Relaxed structures from a DFT study of CH adsorbed on Si-terminated CoSi2(111)

They can include metastable forms and reference structures, such as a clean host or a free molecule. Learned potentials proposed many of the starting structures, and made any amorphous part.

A slab (CCo36HSi72), relaxed in rev-vdW-DF2 with the first 54 atoms held:
110
Lattice="11.3475 0 0 -5.6737 9.8272 0 0 0 25" pbc="T T F"
Si 0 2.184 6
Si 3.783 2.184 6
Si 7.565 2.184 6
Si -1.891 5.46 6
Si 1.891 5.46 6
Si 5.674 5.46 6
Si -3.782 8.735 6
Si 0 8.735 6
Si 3.783 8.735 6
Co 1.891 1.092 6.772
Co 5.674 1.092 6.772
Co 9.456 1.092 6.772
Co 0 4.368 6.772
Co 3.783 4.368 6.772
Co 7.565 4.368 6.772
Co -1.891 7.643 6.772
Co 1.891 7.643 6.772
Co 5.674 7.643 6.772
Si 0 0 7.544
Si 3.783 0 7.544
Si 7.565 0 7.544
Si -1.891 3.276 7.544
Si 1.891 3.276 7.544
Si 5.674 3.276 7.544
Si -3.783 6.552 7.544
Si 0 6.552 7.544
Si 3.783 6.552 7.544
Si 1.891 1.092 9.088
Si 5.674 1.092 9.088
Si 9.456 1.092 9.088
Si 0 4.368 9.088
Si 3.783 4.368 9.088
Si 7.565 4.368 9.088
Si -1.891 7.643 9.088
Si 1.891 7.643 9.088
Si 5.674 7.643 9.088
Co 0 0 9.861
Co 3.783 0 9.861
Co 7.565 0 9.861
Co -1.891 3.276 9.861
Co 1.891 3.276 9.861
Co 5.674 3.276 9.861
Co -3.783 6.552 9.861
Co 0 6.552 9.861
Co 3.783 6.552 9.861
Si 0 2.184 10.633
Si 3.783 2.184 10.633
Si 7.565 2.184 10.633
Si -1.891 5.46 10.633
Si 1.891 5.46 10.633
Si 5.674 5.46 10.633
Si -3.782 8.735 10.633
Si 0 8.735 10.633
Si 3.783 8.735 10.633
Si -1.862 3.255 12.192
Si 1.95 3.257 12.199
Si 5.677 3.257 12.197
Si -3.756 6.54 12.194
Si 0.037 6.535 12.192
Si 3.814 6.536 12.189
Si -5.638 9.814 12.18
Si -1.86 9.81 12.194
Si 1.915 9.81 12.179
Co 0.059 2.175 12.923
Co 7.558 2.17 12.923
Co -1.866 5.445 12.939
Co 1.927 5.446 12.943
Co 5.695 5.447 12.938
Co -3.757 8.729 12.944
Co 0.028 8.724 12.943
Co 3.808 8.717 12.923
Co 3.811 2.144 12.996
Si 9.479 1.092 13.64
Si 3.806 4.349 13.726
Si 0.032 4.357 13.707
Si 7.576 4.353 13.705
Si -1.871 7.634 13.709
Si 1.92 7.636 13.713
Si 5.689 7.635 13.706
Si 1.903 1.067 13.771
Si 5.707 1.063 13.773
Si 0.051 2.181 15.24
Si 7.57 2.181 15.238
Si -1.863 5.472 15.249
Si 0 8.695 15.242
Si 3.808 8.778 15.21
Si 3.814 2.097 15.326
Si 1.937 5.471 15.264
Si 5.687 5.467 15.257
Si -3.736 8.701 15.252
Co 9.482 1.243 15.902
Co 3.812 4.316 16.026
Co 0.054 4.369 16.011
Co 7.565 4.365 16.007
Co -1.865 7.63 16.023
Co 1.925 7.682 16.019
Co 5.684 7.673 16.007
Co 1.824 1.01 16.126
Co 5.81 0.994 16.132
Si -1.865 3.37 16.627
Si 1.905 3.249 16.701
Si 5.703 3.242 16.709
Si 0.045 6.54 16.691
Si 3.803 6.534 16.677
Si 7.558 6.54 16.691
Si -1.871 9.816 16.749
Si 2.169 9.756 17.006
Si 5.465 9.757 16.98
C 9.495 0.503 17.769
H 9.504 1.149 18.657

A slab (CCo36HSi72), relaxed in rev-vdW-DF2 with the first 54 atoms held:
110
Lattice="11.3475 0 0 -5.6737 9.8272 0 0 0 25" pbc="T T F"
Si 0 2.184 6
Si 3.783 2.184 6
Si 7.565 2.184 6
Si -1.891 5.46 6
Si 1.891 5.46 6
Si 5.674 5.46 6
Si -3.782 8.735 6
Si 0 8.735 6
Si 3.783 8.735 6
Co 1.891 1.092 6.772
Co 5.674 1.092 6.772
Co 9.456 1.092 6.772
Co 0 4.368 6.772
Co 3.783 4.368 6.772
Co 7.565 4.368 6.772
Co -1.891 7.643 6.772
Co 1.891 7.643 6.772
Co 5.674 7.643 6.772
Si 0 0 7.544
Si 3.783 0 7.544
Si 7.565 0 7.544
Si -1.891 3.276 7.544
Si 1.891 3.276 7.544
Si 5.674 3.276 7.544
Si -3.783 6.552 7.544
Si 0 6.552 7.544
Si 3.783 6.552 7.544
Si 1.891 1.092 9.088
Si 5.674 1.092 9.088
Si 9.456 1.092 9.088
Si 0 4.368 9.088
Si 3.783 4.368 9.088
Si 7.565 4.368 9.088
Si -1.891 7.643 9.088
Si 1.891 7.643 9.088
Si 5.674 7.643 9.088
Co 0 0 9.861
Co 3.783 0 9.861
Co 7.565 0 9.861
Co -1.891 3.276 9.861
Co 1.891 3.276 9.861
Co 5.674 3.276 9.861
Co -3.783 6.552 9.861
Co 0 6.552 9.861
Co 3.783 6.552 9.861
Si 0 2.184 10.633
Si 3.783 2.184 10.633
Si 7.565 2.184 10.633
Si -1.891 5.46 10.633
Si 1.891 5.46 10.633
Si 5.674 5.46 10.633
Si -3.782 8.735 10.633
Si 0 8.735 10.633
Si 3.783 8.735 10.633
Si 3.833 0.005 12.196
Si -1.878 3.256 12.18
Si 1.912 3.273 12.19
Si 5.696 3.273 12.192
Si -3.774 6.541 12.188
Si 0.028 6.534 12.19
Si 3.795 6.533 12.177
Si -5.656 9.799 12.188
Si 1.924 9.807 12.19
Co 0.012 2.158 12.924
Co 7.581 2.168 12.933
Co -1.884 5.446 12.923
Co -3.74 8.735 12.912
Co 3.807 2.201 12.954
Co 1.908 5.448 12.982
Co 5.68 5.453 12.953
Co 0.047 8.715 12.953
Co 3.801 8.707 12.954
Si 1.911 1.094 13.696
Si 5.689 1.083 13.712
Si 9.461 1.072 13.708
Si -0.023 4.334 13.681
Si 7.568 4.353 13.705
Si -1.862 7.63 13.694
Si 5.712 7.646 13.701
Si 3.795 4.38 13.768
Si 1.923 7.622 13.771
Si -0.015 2.153 15.223
Si 7.573 2.173 15.248
Si -1.912 5.441 15.222
Si -3.717 8.759 15.203
Si 3.799 2.239 15.271
Si 1.796 5.394 15.254
Si 5.675 5.478 15.257
Si 0.072 8.699 15.271
Si 3.807 8.709 15.256
Co 1.928 1.087 15.999
Co 5.674 1.079 16.007
Co 9.454 1.056 16.017
Co -0.055 4.324 15.991
Co 7.543 4.366 16.013
Co -1.866 7.661 15.995
Co 5.8 7.707 16.008
Co 3.733 4.443 16.12
Co 1.945 7.543 16.125
Si 3.796 0.002 16.693
Si 0.037 0.059 16.662
Si 1.812 3.204 16.674
Si 9.417 3.246 16.701
Si 5.662 3.263 16.674
Si -3.708 6.544 16.657
Si -0.096 6.505 16.677
Si 1.881 9.812 16.679
Si 4.187 6.782 16.986
C 2.651 5.88 17.061
H 2.091 5.561 17.945

A slab (CCo36HSi72), relaxed in rev-vdW-DF2 with the first 54 atoms held:
110
Lattice="11.3475 0 0 -5.6737 9.8272 0 0 0 25" pbc="T T F"
Si 0 2.184 6
Si 3.783 2.184 6
Si 7.565 2.184 6
Si -1.891 5.46 6
Si 1.891 5.46 6
Si 5.674 5.46 6
Si -3.782 8.735 6
Si 0 8.735 6
Si 3.783 8.735 6
Co 1.891 1.092 6.772
Co 5.674 1.092 6.772
Co 9.456 1.092 6.772
Co 0 4.368 6.772
Co 3.783 4.368 6.772
Co 7.565 4.368 6.772
Co -1.891 7.643 6.772
Co 1.891 7.643 6.772
Co 5.674 7.643 6.772
Si 0 0 7.544
Si 3.783 0 7.544
Si 7.565 0 7.544
Si -1.891 3.276 7.544
Si 1.891 3.276 7.544
Si 5.674 3.276 7.544
Si -3.783 6.552 7.544
Si 0 6.552 7.544
Si 3.783 6.552 7.544
Si 1.891 1.092 9.088
Si 5.674 1.092 9.088
Si 9.456 1.092 9.088
Si 0 4.368 9.088
Si 3.783 4.368 9.088
Si 7.565 4.368 9.088
Si -1.891 7.643 9.088
Si 1.891 7.643 9.088
Si 5.674 7.643 9.088
Co 0 0 9.861
Co 3.783 0 9.861
Co 7.565 0 9.861
Co -1.891 3.276 9.861
Co 1.891 3.276 9.861
Co 5.674 3.276 9.861
Co -3.783 6.552 9.861
Co 0 6.552 9.861
Co 3.783 6.552 9.861
Si 0 2.184 10.633
Si 3.783 2.184 10.633
Si 7.565 2.184 10.633
Si -1.891 5.46 10.633
Si 1.891 5.46 10.633
Si 5.674 5.46 10.633
Si -3.782 8.735 10.633
Si 0 8.735 10.633
Si 3.783 8.735 10.633
Si -1.862 3.259 12.187
Si 1.92 3.273 12.196
Si 5.696 3.259 12.188
Si -3.756 6.541 12.188
Si 0.034 6.538 12.189
Si 3.806 6.538 12.176
Si -5.657 9.804 12.196
Si -1.858 9.808 12.194
Si 1.92 9.805 12.189
Co 0.025 2.17 12.934
Co 3.807 2.168 12.939
Co 7.589 2.167 12.929
Co -1.864 5.447 12.929
Co 5.694 5.448 12.931
Co -3.757 8.723 12.939
Co 0.033 8.717 12.948
Co 1.921 5.461 12.959
Co 3.796 8.709 12.958
Si 1.909 1.082 13.714
Si 5.695 1.079 13.716
Si 9.478 1.077 13.708
Si 0.024 4.357 13.708
Si 3.808 4.36 13.712
Si 7.589 4.354 13.697
Si -1.869 7.632 13.716
Si 5.694 7.626 13.711
Si 1.908 7.634 13.772
Si 7.582 2.182 15.233
Si -1.88 5.447 15.234
Si 5.727 5.43 15.224
Si 0.011 2.178 15.255
Si 3.8 2.179 15.251
Si 1.925 5.473 15.264
Si -3.769 8.724 15.251
Si 0.03 8.719 15.267
Si 3.789 8.701 15.263
Co 1.907 1.084 16.022
Co 5.683 1.076 16.021
Co 9.465 1.067 16.007
Co 0.027 4.373 16.008
Co 3.811 4.377 16.015
Co 7.593 4.352 16.005
Co -1.872 7.644 16.021
Co 5.681 7.615 16.015
Co 1.881 7.651 16.238
Si 3.78 0.002 16.703
Si 7.572 0.079 16.72
Si -1.864 3.261 16.688
Si 1.905 3.271 16.68
Si 5.693 3.26 16.678
Si -3.759 6.543 16.678
Si -0.063 6.508 16.72
Si -5.662 9.819 16.68
Si 3.921 6.472 16.877
C 2.581 7.258 17.839
H 2.363 7.399 18.902
